Relaxed crystal structures

NbV2P (Cmcm), relaxed in r2SCAN:
{"group": "Cmcm", "cell": {"a": 3.3, "b": 9.229, "c": 7.35}, "sites": [["Nb", "4c", 0, 0.043, 0.25], ["V", "8f", 0, 0.3507, 0.0521], ["P", "4c", 0, 0.758, 0.25]]}

NbV2P (P42/n), relaxed in r2SCAN:
{"group": "P4_2/n", "origin": 2, "cell": {"a": 9.581, "c": 4.916}, "sites": [["V", "8g", 0.1717, 0.6592, 0.7237], ["Nb", "8g", 0.0996, 0.2652, 0.5158], ["V", "8g", 0.0584, 0.5332, 0.2358], ["P", "8g", 0.0309, 0.2779, 0.0219]]}
